Relaxed structures: monolayer GaS on Au(110)

The learned potential PET-MAD placed the sheet on the contact. DFT then relaxed the sheet and the contact's outer planes.

The sheet on a slab of the contact (Au78Ga28S28), relaxed in r2SCAN+rVV10:
134
Lattice="-7.1519 0 0 1.788 -21.6779 0 0 0 28.3959" pbc="T T F"
Au -2.957 -20.844 7.134
Au -5.295 -19.177 7.134
Au -0.481 -17.509 7.134
Au -2.82 -15.842 7.134
Au -5.158 -14.174 7.134
Au -0.344 -12.507 7.134
Au -2.682 -10.839 7.134
Au -5.02 -9.171 7.134
Au -0.206 -7.504 7.134
Au -2.544 -5.836 7.134
Au -4.883 -4.169 7.134
Au -0.069 -2.501 7.134
Au -2.407 -0.834 7.134
Au -0.55 -20.01 8.383
Au -2.888 -18.343 8.383
Au -5.226 -16.675 8.383
Au -0.413 -15.008 8.383
Au -2.751 -13.34 8.383
Au -5.089 -11.673 8.383
Au -0.275 -10.005 8.383
Au -2.613 -8.338 8.383
Au -4.951 -6.67 8.383
Au -0.138 -5.003 8.383
Au -2.476 -3.335 8.383
Au -4.814 -1.667 8.383
Au 0 0 8.383
Au -2.957 -20.844 9.959
Au -5.295 -19.177 9.959
Au -0.481 -17.509 9.959
Au -2.82 -15.842 9.959
Au -5.158 -14.174 9.959
Au -0.344 -12.507 9.959
Au -2.682 -10.839 9.959
Au -5.02 -9.171 9.959
Au -0.206 -7.504 9.959
Au -2.544 -5.836 9.959
Au -4.883 -4.169 9.959
Au -0.069 -2.501 9.959
Au -2.407 -0.834 9.959
Au -0.55 -20.01 11.314
Au -2.888 -18.343 11.314
Au -5.226 -16.675 11.314
Au -0.413 -15.008 11.314
Au -2.751 -13.34 11.314
Au -5.089 -11.673 11.314
Au -0.275 -10.005 11.314
Au -2.613 -8.338 11.314
Au -4.951 -6.67 11.314
Au -0.138 -5.003 11.314
Au -2.476 -3.335 11.314
Au -4.814 -1.667 11.314
Au 0 0 11.314
Au -2.918 -20.837 12.876
Au -5.303 -19.174 12.862
Au -0.544 -17.495 12.873
Au -2.915 -15.82 12.868
Au -5.278 -14.171 12.881
Au -0.446 -12.489 12.871
Au -2.756 -10.836 12.882
Au -5.039 -9.173 12.871
Au -0.164 -7.491 12.881
Au -2.457 -5.846 12.878
Au -4.778 -4.177 12.871
Au 0.034 -2.508 12.88
Au -2.332 -0.853 12.866
Au -0.528 -20.016 14.144
Au -2.934 -18.316 14.14
Au -5.333 -16.673 14.144
Au -2.909 -13.319 14.123
Au -5.204 -11.662 14.145
Au -0.339 -9.982 14.104
Au -2.596 -8.347 14.126
Au -4.858 -6.681 14.117
Au -0.005 -5.009 14.149
Au -2.336 -3.361 14.13
Au -4.7 -1.676 14.149
Au -7.082 -0.002 14.128
Au -0.551 -14.976 14.157
S -4.283 -20.448 16.662
S -0.694 -20.406 16.672
S -2.467 -17.359 16.66
S 1.146 -17.314 16.659
S -0.646 -14.257 16.691
S -4.207 -14.233 16.683
S -6.009 -11.148 16.719
S -2.446 -11.129 16.712
S -4.286 -8.023 16.738
S -0.707 -8.031 16.737
S -6.135 -4.938 16.718
S -2.527 -4.923 16.706
S -4.333 -1.833 16.689
S -0.727 -1.847 16.679
Ga -2.502 -19.404 17.771
Ga 1.12 -19.387 17.755
Ga -4.225 -16.291 17.776
Ga -0.663 -16.325 17.762
Ga -5.994 -13.224 17.785
Ga -2.444 -13.189 17.79
Ga -4.226 -10.105 17.812
Ga -0.677 -10.097 17.81
Ga -6.085 -7.001 17.832
Ga -2.496 -6.989 17.816
Ga -4.316 -3.914 17.786
Ga -0.757 -3.888 17.816
Ga -6.117 -0.804 17.797
Ga -2.5 -0.817 17.75
Ga -2.484 -19.391 20.207
Ga 1.099 -19.393 20.195
Ga -4.245 -16.303 20.214
Ga -0.671 -16.304 20.204
Ga -6.023 -13.206 20.224
Ga -2.452 -13.202 20.227
Ga -4.25 -10.107 20.249
Ga -0.675 -10.102 20.247
Ga -4.3 -3.902 20.232
Ga -0.73 -3.904 20.249
Ga -6.086 -0.806 20.228
Ga -2.503 -0.81 20.196
Ga -6.068 -6.996 20.265
Ga -2.496 -7.006 20.253
S -4.272 -20.415 21.288
S -0.694 -20.423 21.265
S -2.458 -17.332 21.285
S 1.112 -17.337 21.277
S -4.239 -14.246 21.297
S -0.663 -14.246 21.286
S -6.04 -11.148 21.311
S -2.459 -11.147 21.319
S -4.279 -8.043 21.33
S -0.702 -8.037 21.329
S -6.085 -4.92 21.324
S -2.517 -4.935 21.322
S -4.289 -1.827 21.288
S -0.725 -1.829 21.302

The sheet on a slab of the contact (Au91Ga28S28), relaxed in r2SCAN+rVV10:
147
Lattice="-7.1519 0 0 1.788 -21.6779 0 0 0 29.8337" pbc="T T F"
Au -0.55 -20.01 7.063
Au -2.888 -18.343 7.063
Au -5.226 -16.675 7.063
Au -0.413 -15.008 7.063
Au -2.751 -13.34 7.063
Au -5.089 -11.673 7.063
Au -0.275 -10.005 7.063
Au -2.613 -8.338 7.063
Au -4.951 -6.67 7.063
Au -0.138 -5.003 7.063
Au -2.476 -3.335 7.063
Au -4.814 -1.667 7.063
Au 0 0 7.063
Au -2.957 -20.844 8.32
Au -5.295 -19.177 8.32
Au -0.481 -17.509 8.32
Au -2.82 -15.842 8.32
Au -5.158 -14.174 8.32
Au -0.344 -12.507 8.32
Au -2.682 -10.839 8.32
Au -5.02 -9.171 8.32
Au -0.206 -7.504 8.32
Au -2.544 -5.836 8.32
Au -4.883 -4.169 8.32
Au -0.069 -2.501 8.32
Au -2.407 -0.834 8.32
Au -0.55 -20.01 9.895
Au -2.888 -18.343 9.895
Au -5.226 -16.675 9.895
Au -0.413 -15.008 9.895
Au -2.751 -13.34 9.895
Au -5.089 -11.673 9.895
Au -0.275 -10.005 9.895
Au -2.613 -8.338 9.895
Au -4.951 -6.67 9.895
Au -0.138 -5.003 9.895
Au -2.476 -3.335 9.895
Au -4.814 -1.667 9.895
Au 0 0 9.895
Au -2.957 -20.844 11.301
Au -5.295 -19.177 11.301
Au -0.481 -17.509 11.301
Au -2.82 -15.842 11.301
Au -5.158 -14.174 11.301
Au -0.344 -12.507 11.301
Au -2.682 -10.839 11.301
Au -5.02 -9.171 11.301
Au -0.206 -7.504 11.301
Au -2.544 -5.836 11.301
Au -4.883 -4.169 11.301
Au -0.069 -2.501 11.301
Au -2.407 -0.834 11.301
Au -0.55 -20.01 12.747
Au -2.888 -18.343 12.747
Au -5.226 -16.675 12.747
Au -0.413 -15.008 12.747
Au -2.751 -13.34 12.747
Au -5.089 -11.673 12.747
Au -0.275 -10.005 12.747
Au -2.613 -8.338 12.747
Au -4.951 -6.67 12.747
Au -0.138 -5.003 12.747
Au -2.476 -3.335 12.747
Au -4.814 -1.667 12.747
Au 0 0 12.747
Au -2.968 -20.842 14.272
Au -5.347 -19.18 14.271
Au -0.558 -17.493 14.274
Au -2.912 -15.837 14.278
Au -5.241 -14.168 14.277
Au -0.398 -12.499 14.278
Au -2.694 -10.846 14.282
Au -4.984 -9.169 14.272
Au -0.132 -7.506 14.286
Au -2.456 -5.851 14.271
Au -4.792 -4.174 14.284
Au 0.001 -2.517 14.272
Au -2.377 -0.844 14.27
Au -5.131 -11.66 15.546
Au -0.593 -20.004 15.582
Au -2.983 -18.332 15.561
Au -5.338 -16.667 15.588
Au -0.541 -14.981 15.554
Au -2.85 -13.339 15.572
Au -0.262 -10.007 15.553
Au -2.526 -8.355 15.553
Au -4.837 -6.683 15.578
Au -0.008 -5.024 15.568
Au -2.364 -3.356 15.583
Au -4.75 -1.671 15.58
Au -7.142 -0.011 15.575
S -4.009 -19.585 18.146
S -0.469 -0.987 18.145
S -0.456 -19.6 18.16
S -5.776 -16.497 18.182
S -2.209 -16.493 18.174
S -3.994 -13.399 18.216
S -0.427 -13.392 18.211
S -5.834 -10.296 18.237
S -2.258 -10.295 18.225
S -4.095 -7.186 18.214
S -0.498 -7.199 18.202
S -5.876 -4.114 18.175
S -2.297 -4.077 18.174
S -4.076 -1.024 18.153
Ga -0.478 -21.672 19.238
Ga 1.362 -18.576 19.243
Ga -4.05 -21.639 19.251
Ga -2.242 -18.547 19.26
Ga -3.98 -15.471 19.283
Ga -0.436 -15.458 19.277
Ga -5.8 -12.368 19.308
Ga -2.216 -12.358 19.308
Ga -4.043 -9.265 19.308
Ga -0.485 -9.251 19.311
Ga -5.888 -6.155 19.306
Ga -2.278 -6.162 19.268
Ga -4.095 -3.075 19.272
Ga -0.487 -3.058 19.252
Ga -4.046 -21.654 21.687
Ga -0.469 -21.654 21.677
Ga -2.24 -18.563 21.696
Ga 1.34 -18.566 21.685
Ga -4.012 -15.471 21.72
Ga -0.437 -15.464 21.716
Ga -5.805 -12.363 21.744
Ga -2.233 -12.369 21.743
Ga -4.04 -9.257 21.744
Ga -0.472 -9.262 21.746
Ga -5.853 -6.159 21.737
Ga -2.269 -6.16 21.711
Ga -4.063 -3.064 21.707
Ga -0.484 -3.067 21.693
S -4.029 -19.595 22.767
S -0.45 -19.595 22.758
S -2.223 -16.507 22.786
S 1.347 -16.51 22.777
S -4.021 -13.412 22.809
S -0.441 -13.407 22.809
S -5.828 -10.293 22.815
S -2.255 -10.303 22.82
S -4.055 -7.183 22.803
S -0.488 -7.19 22.809
S -5.852 -4.084 22.791
S -2.272 -4.09 22.776
S -4.045 -0.995 22.765
S -0.474 -1.002 22.76
